Relaxed structures from a DFT study of a Si dangling bond (backed by three N) near the interface of SiO2 on Si3N4

They can include metastable forms and reference structures, such as a clean host or a free molecule. Learned potentials proposed many of the starting structures, and made any amorphous part.

A periodic cell (H10N81O75Si97, charge +1), relaxed in r2SCAN:
263
Lattice="11.3 0 0 0 11.3 0 0.0291 0.0511 25.4063" pbc="T T T"
O 6.327 10.144 0.118
Si 6.892 8.621 0.223
N 1.817 6.465 0.325
Si 3.233 9.736 0.284
O 10.528 10.585 0.315
O 9.016 5.899 0.364
N 10.743 7.864 0.419
Si 9.662 2.255 0.672
O 5.004 5.933 0.789
N 4.206 8.372 0.796
O 11.112 2.948 0.939
N 1.694 9.265 0.851
Si 1.18 2.014 1.046
Si 6.139 4.812 1.072
N 3.798 11.151 1.074
N 8.329 3.098 1.271
Si 3.501 3.829 1.309
Si 5.536 10.916 1.257
Si 10.032 6.615 1.396
N 6.289 1.045 1.601
O 2.582 2.537 1.669
N 5.109 3.52 1.718
N 9.292 0.871 1.827
N 6.648 7.965 1.816
Si 1.551 6.126 1.944
Si 10.645 11.123 1.871
N 11.229 5.506 1.993
Si 7.801 1.597 2.055
N 0.701 0.883 2.218
N 2.744 4.963 2.33
N 7.129 5.286 2.423
Si 5.052 8.42 2.351
Si 1.325 9.175 2.539
Si 5.545 2.165 2.707
Si 8.062 3.897 2.776
N 5.238 10.059 2.782
Si 7.417 6.93 2.937
N 9.174 7.106 2.895
H 10.298 9.051 2.934
N 11.011 9.77 2.851
Si 3.793 11.016 2.863
N 1.503 7.536 3.06
N 7.103 2.55 3.396
Si 11.007 4.616 3.443
H 3.654 6.887 3.457
N 2.417 10.162 3.479
N 4.336 1.266 3.63
N 0.909 3.427 3.746
N 9.515 3.849 3.72
N 4.42 7.505 3.68
Si 0.729 1.702 3.817
Si 2.419 4.241 3.842
H 9.733 1.822 4.062
N 10.493 1.294 4.463
Si 9.681 6.715 4.529
N 11.187 5.997 4.642
N 6.85 7.377 4.576
N 2.437 5.661 4.734
Si 1.371 6.92 4.709
N 1.977 1.121 4.904
N 3.471 3.517 4.998
Si 1.898 10.686 5.026
Si 3.551 1.849 5.088
N 8.467 5.547 5.126
Si 5.264 7.236 5.146
H 7.434 2.449 5.155
Si 9.049 4.003 5.432
N 0.349 10.384 5.658
Si 10.307 0.3 5.771
N 9.286 7.777 5.845
N 8.07 2.693 5.93
Si 7.804 6.838 5.918
Si 3.327 4.99 5.963
N 4.872 5.701 6.035
N 1.895 7.712 6.2
N 3.064 10.178 6.236
H 10.895 4.945 6.338
N 8.948 10.688 6.279
N 5.103 8.342 6.533
N 10.213 4.248 6.622
N 4.078 1.539 6.757
Si 3.401 8.55 6.8
Si 9.3 9.077 6.886
Si 3.386 0.107 7.341
N 10.826 0.816 7.31
N 2.3 5.175 7.386
Si 5.805 5.282 7.431
N 7.016 6.559 7.399
Si 0.382 10.591 7.357
Si 7.461 2.455 7.505
N 6.063 3.535 7.627
Si 1.845 6.809 7.735
N 7.715 9.156 7.738
Si 7.976 10.887 7.733
N 6.752 0.822 7.835
Si 6.342 8.143 7.85
N 10.775 9.278 7.959
Si 4.68 2.588 8.126
N 1.756 0.207 8.152
Si 10.25 3.781 8.223
N 0.6 3.153 8.284
N 3.181 7.714 8.325
Si 0.551 1.504 8.428
N 8.933 2.676 8.469
Si 1.963 4.078 8.65
N 4.108 10.854 8.796
N 3.255 3.08 8.923
N 4.917 5.538 8.858
N 0.594 6.946 8.949
Si 5.636 0.352 9.177
N 8.859 11.172 9.176
Si 0.205 8.578 9.326
Si 4.303 7.017 9.446
N 5.617 8.155 9.458
Si 9.404 1.452 9.586
N 10.214 4.841 9.571
H 5.308 5.004 9.627
N 5.104 1.846 9.704
Si 2.567 10.931 9.663
N 1.626 9.547 9.923
N 11.107 1.207 9.963
H 9.349 4.845 10.093
N 1.696 4.824 10.182
Si 0.233 5.726 10.212
N 6.443 10.65 10.26
Si 3.581 2.301 10.458
Si 8.024 11.188 10.668
N 2.393 1.004 10.761
Si 5.843 9.15 10.843
N 10.839 8.656 10.901
N 8.439 1.59 10.975
N 3.845 6.505 11.034
H 8.743 6.995 11.083
Si 0.605 0.864 11.431
Si 2.92 5.027 11.365
Si 1.09 9.188 11.52
N 3.675 3.486 11.728
N 11.139 6.229 11.847
Si 9.924 7.502 11.793
O 7.012 8.755 11.929
N 4.426 9.2 11.897
N 8.672 10.764 12.225
Si 3.736 7.652 12.32
N 0.893 10.666 12.309
N 1.995 7.999 12.407
Si 9.052 1.176 12.5
N 10.755 1.614 12.609
O 2.219 5.409 12.791
O 5.597 4.759 12.932
Si 1.122 6.592 12.954
Si 7.407 9.948 13.01
N 6.059 11.08 13.027
Si 4.526 3.559 13.282
N 9.594 8.159 13.335
Si 4.581 10.262 13.323
H 10.176 8.969 13.527
O 3.221 11.133 13.529
O 5.397 2.257 13.608
O 8.021 1.642 13.684
N 4.636 7.073 13.746
Si 1.665 10.745 13.833
Si 5.995 5.983 13.918
O 7.441 6.772 13.896
Si 6.486 1.152 13.973
Si 0.098 1.907 14.154
O 1.209 3.069 14.171
O 0.806 6.864 14.529
Si 8.396 7.955 14.542
O 0.867 0.564 14.643
O 3.595 3.767 14.633
O 1.486 9.41 14.688
N 7.548 9.456 14.654
N 4.824 9.56 14.901
O 10.252 2.235 15.218
Si 4.495 7.929 15.248
O 6.176 5.175 15.322
Si 2.239 3.291 15.425
O 6.368 0.534 15.481
Si 1.503 8.004 15.475
Si 6.264 10.195 15.65
O 3.029 7.619 15.831
O 9.105 7.782 15.977
O 2.42 1.865 16.232
O 5.62 7.414 16.323
O 1.498 4.353 16.451
Si 6.314 5.98 16.718
Si 10.23 2.006 16.818
O 10.48 5.785 16.824
O 0.796 8.225 16.897
O 8.739 1.543 17.15
Si 9.29 6.792 17.245
O 0.077 0.969 17.26
O 7.808 6.111 17.335
O 6.144 9.954 17.254
Si 1.684 0.895 17.369
Si 0.193 4.668 17.415
O 1.959 10.57 17.465
O 10.565 3.366 17.589
O 5.449 5.141 17.749
Si 1.211 9.254 18.102
O 4.676 2.788 18.346
Si 7.963 1.788 18.539
O 7.269 3.254 18.566
Si 5.824 10.768 18.631
O 6.823 0.703 18.709
O 2.255 1.574 18.727
Si 5.791 3.907 18.724
O 9.666 7.507 18.662
O 11.088 9.713 18.732
O 4.365 0.155 18.756
O 0.597 5.128 18.896
Si 3.824 1.644 19.119
O 2.096 8.402 19.188
Si 9.977 8.849 19.541
O 9.047 1.5 19.695
O 8.559 9.584 19.763
O 6.029 9.838 19.947
O 5.731 4.601 20.175
O 3.846 6.56 20.197
Si 0.747 4.981 20.498
Si 2.517 7.471 20.47
O 3.938 2.119 20.658
O 1.847 3.812 20.71
O 1.328 6.445 20.938
Si 7.376 9.845 20.856
O 10.61 8.743 21.045
Si 4.842 5.607 21.076
Si 8.972 0.993 21.231
O 10.664 4.548 21.288
Si 3.141 3.244 21.498
O 7.671 11.327 21.494
O 10.247 0.067 21.592
O 2.906 8.463 21.704
O 8.964 2.41 22.024
O 3.989 4.548 21.971
O 5.809 6.525 21.967
O 7.292 8.707 22.009
Si 10.849 9.963 22.119
Si 10.051 3.545 22.449
O 1.129 10.267 22.35
O 2.67 2.446 22.799
Si 6.829 7.394 22.861
Si 2.203 9.212 22.94
O 11.289 2.663 22.984
O 8.112 6.48 23.269
O 10.145 9.465 23.485
Si 1.413 2.919 23.662
O 9.35 4.315 23.701
O 1.457 4.602 23.738
O 1.294 8.142 23.767
O 3.692 6.541 23.986
O 3.235 9.834 24.042
Si 8.348 5.358 24.427
N 6.13 7.778 24.381
Si 2.555 5.493 24.552
H 9.576 1.804 24.714
O 1.516 1.862 24.895
O 6.931 4.77 25.012
Si 4.716 7.167 25.115
Si 9.982 9.266 25.072
O 3.375 4.232 25.169
Si 1.095 7.982 25.355
O 8.467 8.879 25.353

A periodic cell (H10N81O75Si97, charge +1), relaxed in HSE06:
263
Lattice="11.3 0 0 0 11.3 0 0.0291 0.0511 25.4063" pbc="T T T"
O 6.33 10.146 0.128
Si 6.89 8.623 0.232
N 1.816 6.472 0.344
Si 3.238 9.734 0.292
O 10.52 10.587 0.331
O 9.029 5.901 0.362
N 10.745 7.872 0.439
Si 9.666 2.259 0.695
O 5.012 5.928 0.796
N 4.215 8.375 0.804
N 1.7 9.268 0.863
O 11.111 2.956 0.965
Si 1.181 2.033 1.063
Si 6.148 4.808 1.079
N 3.804 11.149 1.082
N 8.327 3.097 1.287
Si 3.505 3.839 1.325
Si 5.538 10.914 1.268
Si 10.032 6.618 1.404
N 6.294 1.041 1.616
O 2.582 2.551 1.69
N 5.113 3.521 1.726
N 9.297 0.881 1.842
N 6.647 7.965 1.822
Si 10.649 11.131 1.881
N 11.228 5.514 2.009
Si 1.549 6.134 1.962
Si 7.803 1.599 2.069
N 0.706 0.89 2.224
N 2.744 4.971 2.341
N 7.134 5.287 2.428
Si 5.055 8.423 2.36
Si 1.327 9.183 2.548
Si 5.548 2.164 2.712
Si 8.06 3.898 2.789
N 5.238 10.061 2.79
Si 7.417 6.928 2.942
N 9.172 7.109 2.897
H 10.305 9.06 2.938
N 11.017 9.779 2.86
Si 3.795 11.019 2.869
N 1.5 7.544 3.073
N 7.103 2.55 3.405
Si 11.005 4.625 3.458
H 3.65 6.893 3.46
N 2.419 10.168 3.486
N 4.338 1.268 3.634
N 9.513 3.855 3.734
N 4.417 7.508 3.684
Si 0.73 1.705 3.821
N 0.903 3.43 3.753
Si 2.411 4.24 3.845
H 9.746 1.857 4.086
N 10.494 1.299 4.465
Si 9.674 6.718 4.529
N 6.843 7.381 4.574
N 2.429 5.661 4.736
N 11.183 6.004 4.651
Si 1.368 6.922 4.716
N 1.98 1.125 4.906
N 3.463 3.521 5.001
Si 1.897 10.693 5.031
Si 3.55 1.853 5.087
N 8.459 5.557 5.122
Si 5.26 7.235 5.148
H 7.437 2.459 5.157
Si 9.043 4.017 5.442
N 0.347 10.398 5.664
Si 10.308 0.307 5.773
N 9.278 7.785 5.84
N 8.065 2.707 5.935
Si 7.798 6.852 5.914
Si 3.324 4.994 5.963
N 4.87 5.701 6.03
N 1.9 7.711 6.203
N 3.056 10.179 6.242
H 10.869 4.978 6.349
N 8.948 10.695 6.278
N 5.096 8.34 6.53
N 10.197 4.276 6.636
N 4.08 1.542 6.753
Si 3.398 8.553 6.801
Si 9.295 9.086 6.88
Si 3.379 0.116 7.337
N 10.815 0.82 7.317
N 2.303 5.179 7.385
Si 5.801 5.288 7.427
N 7.008 6.566 7.391
Si 0.374 10.599 7.361
Si 7.458 2.465 7.509
N 6.06 3.542 7.628
Si 1.852 6.811 7.736
N 7.705 9.164 7.718
Si 7.969 10.892 7.726
N 6.748 0.832 7.834
Si 6.336 8.147 7.84
N 10.77 9.279 7.954
N 1.75 0.217 8.143
Si 4.679 2.589 8.12
Si 10.246 3.789 8.23
N 0.595 3.161 8.281
N 3.183 7.72 8.325
Si 0.548 1.513 8.426
N 8.932 2.683 8.469
Si 1.962 4.084 8.645
N 4.098 10.867 8.793
N 3.251 3.082 8.913
N 4.918 5.544 8.852
N 0.598 6.95 8.942
Si 5.629 0.36 9.171
N 8.853 11.169 9.167
Si 0.206 8.58 9.317
Si 4.308 7.023 9.439
N 5.619 8.16 9.448
Si 9.407 1.445 9.568
N 10.218 4.851 9.575
H 5.311 5.011 9.62
N 5.094 1.851 9.698
Si 2.556 10.945 9.651
N 1.621 9.556 9.908
N 11.105 1.205 9.954
H 9.361 4.848 10.108
N 1.702 4.834 10.174
Si 0.239 5.735 10.206
N 6.438 10.656 10.249
Si 3.572 2.307 10.447
N 2.381 1.013 10.75
Si 8.019 11.193 10.658
Si 5.851 9.153 10.832
N 10.848 8.652 10.894
N 8.443 1.587 10.957
N 3.854 6.505 11.024
H 8.757 6.986 11.07
Si 0.605 0.861 11.419
Si 2.927 5.032 11.355
Si 1.097 9.188 11.506
N 3.67 3.488 11.718
N 11.151 6.235 11.842
Si 9.931 7.5 11.785
O 7.03 8.761 11.905
N 4.443 9.188 11.89
N 8.675 10.771 12.21
Si 3.745 7.647 12.311
N 0.9 10.666 12.292
N 2.008 8.006 12.393
Si 9.054 1.179 12.482
N 10.76 1.608 12.596
O 2.23 5.42 12.778
O 5.585 4.752 12.936
Si 1.135 6.603 12.942
Si 7.418 9.947 12.995
N 6.068 11.072 13.011
Si 4.515 3.55 13.274
N 9.587 8.161 13.32
Si 4.596 10.248 13.309
H 10.168 8.968 13.518
O 3.236 11.114 13.502
O 5.387 2.247 13.588
O 8.014 1.653 13.65
N 4.64 7.071 13.739
Si 1.681 10.743 13.809
Si 6.487 1.151 13.948
Si 5.993 5.978 13.914
O 7.435 6.769 13.883
Si 0.094 1.895 14.145
O 1.165 3.09 14.198
O 0.82 6.88 14.515
Si 8.391 7.95 14.527
O 0.906 0.575 14.615
O 3.576 3.744 14.618
N 7.553 9.454 14.639
O 1.49 9.419 14.673
N 4.837 9.556 14.887
O 10.226 2.157 15.199
Si 4.504 7.929 15.238
O 6.181 5.176 15.316
Si 2.223 3.296 15.429
O 6.379 0.535 15.454
Si 1.514 8.018 15.464
Si 6.272 10.2 15.631
O 3.037 7.632 15.817
O 9.095 7.771 15.962
O 2.404 1.879 16.243
O 5.622 7.409 16.315
O 1.508 4.373 16.455
Si 6.317 5.978 16.712
Si 10.226 1.988 16.803
O 10.488 5.805 16.834
O 0.814 8.242 16.887
O 8.742 1.537 17.169
Si 9.285 6.799 17.241
O 6.145 9.972 17.237
O 0.08 0.973 17.268
O 7.807 6.112 17.33
Si 1.684 0.901 17.38
Si 0.191 4.672 17.403
O 10.559 3.373 17.52
O 1.958 10.579 17.48
O 5.459 5.13 17.739
Si 1.217 9.256 18.104
O 4.681 2.793 18.372
Si 7.966 1.789 18.554
O 7.272 3.252 18.578
Si 5.831 10.772 18.622
O 6.831 0.701 18.713
O 2.265 1.574 18.733
Si 5.799 3.911 18.73
O 9.648 7.52 18.657
O 11.094 9.699 18.738
O 4.377 0.162 18.759
O 0.58 5.086 18.897
Si 3.83 1.644 19.132
O 2.102 8.404 19.186
Si 9.974 8.85 19.547
O 9.041 1.505 19.716
O 8.561 9.586 19.774
O 6.036 9.836 19.933
O 5.743 4.625 20.169
O 3.847 6.57 20.209
Si 0.744 4.97 20.497
Si 2.513 7.472 20.47
O 3.93 2.11 20.672
O 1.849 3.812 20.723
O 1.322 6.441 20.911
Si 7.371 9.845 20.857
Si 4.847 5.614 21.077
O 10.601 8.746 21.052
Si 8.968 0.989 21.246
O 10.665 4.543 21.292
Si 3.143 3.244 21.506
O 7.665 11.325 21.5
O 10.237 0.06 21.61
O 2.883 8.459 21.712
O 8.973 2.403 22.042
O 4 4.545 21.959
O 5.807 6.526 21.977
O 7.276 8.708 22.007
Si 10.841 9.958 22.132
O 1.119 10.261 22.364
Si 10.053 3.547 22.457
O 2.672 2.461 22.814
Si 6.825 7.397 22.866
O 11.294 2.682 23.004
Si 2.194 9.21 22.952
O 8.106 6.485 23.277
O 10.145 9.462 23.502
Si 1.418 2.939 23.676
O 9.343 4.324 23.694
O 1.467 4.617 23.753
O 1.291 8.144 23.786
O 3.693 6.544 24.009
O 3.228 9.832 24.052
Si 8.35 5.364 24.431
N 6.131 7.781 24.389
Si 2.558 5.501 24.576
H 9.586 1.816 24.733
O 1.519 1.892 24.914
O 6.941 4.769 25.023
Si 4.724 7.166 25.129
Si 9.979 9.268 25.088
O 3.372 4.238 25.187
Si 1.095 7.987 25.373
O 8.466 8.881 25.369

A periodic cell (H10N81O75Si97, net moment 1 μB), relaxed in HSE06:
263
Lattice="11.3 0 0 0 11.3 0 0.0291 0.0511 25.4063" pbc="T T T"
O 6.306 10.148 0.141
Si 6.87 8.628 0.244
Si 3.219 9.732 0.311
O 10.5 10.589 0.329
O 9.017 5.899 0.361
N 1.798 6.477 0.356
N 10.722 7.871 0.44
Si 9.639 2.258 0.699
O 5.002 5.924 0.792
N 4.197 8.372 0.814
N 1.682 9.27 0.884
O 11.087 2.955 0.953
Si 1.158 2.032 1.065
Si 6.134 4.801 1.083
N 3.782 11.148 1.091
N 8.305 3.101 1.295
Si 3.485 3.839 1.332
Si 5.513 10.914 1.286
Si 10.015 6.617 1.412
N 6.273 1.041 1.623
O 2.561 2.55 1.682
N 5.095 3.518 1.726
N 9.27 0.877 1.83
N 6.63 7.967 1.829
Si 10.626 11.133 1.886
N 11.21 5.514 2.011
Si 1.53 6.139 1.977
Si 7.78 1.602 2.078
N 0.684 0.887 2.217
N 2.722 4.969 2.345
N 7.117 5.287 2.429
Si 5.037 8.422 2.375
Si 1.31 9.198 2.58
Si 5.524 2.161 2.723
Si 8.04 3.899 2.804
N 5.21 10.061 2.801
N 9.153 7.11 2.898
H 10.278 9.06 2.946
N 10.988 9.777 2.857
Si 3.761 11.025 2.886
Si 7.399 6.927 2.952
N 1.478 7.549 3.084
N 7.08 2.551 3.412
Si 10.985 4.62 3.462
H 3.625 6.895 3.472
N 2.389 10.188 3.516
N 4.312 1.271 3.632
N 0.88 3.425 3.744
N 9.495 3.85 3.741
N 4.405 7.495 3.688
Si 0.714 1.694 3.83
Si 2.385 4.237 3.854
H 9.736 1.878 4.101
N 10.47 1.28 4.446
Si 9.655 6.716 4.533
N 11.162 5.998 4.647
N 6.826 7.382 4.577
N 2.414 5.664 4.735
Si 1.345 6.918 4.728
N 1.965 1.142 4.904
N 3.436 3.522 5.003
Si 3.532 1.856 5.108
N 8.433 5.555 5.109
Si 1.897 10.719 5.102
H 7.422 2.457 5.19
Si 5.245 7.218 5.157
Si 9.028 4.022 5.456
N 0.33 10.411 5.674
Si 10.283 0.305 5.776
N 9.264 7.775 5.844
Si 7.784 6.849 5.919
N 8.063 2.707 5.953
Si 3.309 4.989 5.964
N 4.862 5.682 6.026
N 1.863 7.696 6.214
N 3.08 10.143 6.242
N 8.92 10.676 6.265
H 10.838 5.008 6.371
N 5.074 8.306 6.543
N 4.192 1.514 6.681
N 10.165 4.307 6.656
Si 3.36 8.522 6.798
Si 9.294 9.081 6.89
Si 4.303 11.106 6.994
N 10.725 0.847 7.314
N 2.283 5.166 7.374
Si 5.792 5.272 7.43
N 6.997 6.557 7.392
Si 0.349 10.636 7.381
Si 7.462 2.482 7.538
N 6.059 3.54 7.639
Si 1.836 6.789 7.743
N 7.697 9.156 7.733
Si 7.97 10.889 7.733
Si 6.327 8.142 7.846
N 6.775 0.853 7.887
N 10.753 9.28 7.948
N 1.621 0.205 8.146
Si 4.677 2.542 8.082
Si 10.247 3.792 8.244
N 0.58 3.154 8.269
N 3.177 7.684 8.321
Si 0.523 1.491 8.411
N 8.918 2.713 8.5
Si 1.954 4.058 8.627
N 4.188 10.84 8.731
N 3.261 3.077 8.871
N 4.91 5.535 8.852
N 0.589 6.947 8.939
Si 5.649 0.36 9.228
N 8.861 11.167 9.175
Si 0.233 8.599 9.297
Si 4.306 7.01 9.439
Si 2.572 10.97 9.445
N 5.622 8.143 9.458
Si 9.399 1.458 9.575
N 10.219 4.857 9.588
H 5.282 4.976 9.609
N 5.093 1.855 9.7
N 1.679 9.542 9.864
N 11.077 1.264 9.967
H 9.372 4.837 10.133
N 1.709 4.826 10.159
Si 0.248 5.737 10.2
N 6.463 10.646 10.289
Si 3.559 2.292 10.409
N 2.391 1.001 10.672
Si 8.045 11.18 10.668
Si 5.867 9.137 10.837
N 10.895 8.672 10.887
N 8.434 1.575 10.972
N 3.863 6.491 11.028
H 8.793 7.025 11.044
Si 2.928 5.02 11.344
Si 0.641 0.86 11.369
Si 1.163 9.206 11.461
N 3.669 3.474 11.702
N 11.169 6.247 11.836
Si 9.969 7.528 11.767
O 7.05 8.743 11.914
N 4.473 9.166 11.906
N 8.703 10.757 12.222
Si 3.763 7.634 12.311
N 0.94 10.673 12.268
N 2.036 8.013 12.393
Si 9.078 1.169 12.482
N 10.78 1.592 12.59
O 2.235 5.417 12.772
O 5.6 4.737 12.933
Si 1.154 6.613 12.929
Si 7.439 9.936 12.992
N 6.089 11.059 13.023
Si 4.524 3.532 13.247
N 9.608 8.16 13.316
Si 4.615 10.236 13.305
H 10.178 8.975 13.514
O 3.264 11.113 13.505
O 5.405 2.238 13.583
O 8.036 1.639 13.661
N 4.655 7.052 13.747
Si 1.703 10.743 13.785
Si 6.507 1.143 13.945
Si 6.007 5.962 13.909
O 7.453 6.752 13.888
Si 0.112 1.881 14.129
O 1.171 3.089 14.2
O 0.84 6.884 14.508
Si 8.409 7.941 14.515
O 0.936 0.572 14.609
O 3.591 3.729 14.604
N 7.571 9.443 14.641
O 1.511 9.427 14.671
N 4.853 9.545 14.889
O 10.247 2.143 15.194
Si 4.52 7.919 15.236
O 6.197 5.163 15.317
Si 2.238 3.292 15.416
O 6.394 0.531 15.458
Si 1.533 8.024 15.451
Si 6.288 10.193 15.621
O 3.052 7.633 15.821
O 9.111 7.761 15.956
O 2.418 1.88 16.246
O 5.634 7.399 16.323
O 1.531 4.372 16.452
Si 6.333 5.97 16.707
Si 10.243 1.984 16.793
O 10.504 5.8 16.832
O 0.828 8.243 16.878
O 8.756 1.545 17.167
Si 9.299 6.793 17.233
O 6.158 9.968 17.233
O 0.09 0.966 17.271
O 7.824 6.102 17.329
Si 1.695 0.899 17.373
Si 0.212 4.668 17.392
O 10.58 3.368 17.512
O 1.97 10.577 17.486
O 5.477 5.126 17.742
Si 1.223 9.253 18.097
O 4.692 2.794 18.386
Si 7.979 1.787 18.551
O 7.284 3.249 18.594
Si 5.842 10.77 18.612
O 6.845 0.698 18.708
O 2.273 1.571 18.731
Si 5.811 3.912 18.737
O 9.658 7.514 18.654
O 11.098 9.694 18.734
O 4.389 0.164 18.759
O 0.592 5.082 18.891
Si 3.836 1.642 19.135
O 2.101 8.403 19.191
Si 9.98 8.844 19.544
O 9.054 1.496 19.713
O 8.565 9.576 19.776
O 6.041 9.835 19.926
O 5.749 4.632 20.174
O 3.841 6.569 20.213
Si 0.741 4.966 20.492
Si 2.507 7.471 20.475
O 3.924 2.104 20.678
O 1.845 3.809 20.724
O 1.315 6.437 20.91
Si 7.372 9.841 20.855
Si 4.844 5.615 21.08
O 10.604 8.744 21.052
Si 8.971 0.986 21.245
O 10.658 4.542 21.281
Si 3.137 3.242 21.51
O 7.667 11.323 21.494
O 10.237 0.056 21.613
O 2.87 8.453 21.723
O 8.968 2.402 22.034
O 3.999 4.54 21.956
O 5.795 6.533 21.982
O 7.266 8.709 22.009
Si 10.836 9.952 22.139
O 1.113 10.257 22.371
Si 10.044 3.551 22.453
O 2.663 2.467 22.819
Si 6.811 7.403 22.877
O 11.288 2.69 22.997
Si 2.183 9.204 22.968
O 8.091 6.489 23.281
O 10.131 9.458 23.502
Si 1.408 2.947 23.683
O 9.327 4.331 23.681
O 1.453 4.625 23.754
O 1.274 8.146 23.801
O 3.675 6.548 24.015
O 3.215 9.828 24.065
Si 8.336 5.364 24.435
N 6.113 7.788 24.394
Si 2.539 5.508 24.59
H 9.55 1.829 24.731
O 1.5 1.896 24.912
O 6.927 4.767 25.021
Si 4.708 7.168 25.138
Si 9.96 9.269 25.092
O 3.352 4.242 25.192
Si 1.077 7.994 25.393
O 8.443 8.886 25.359
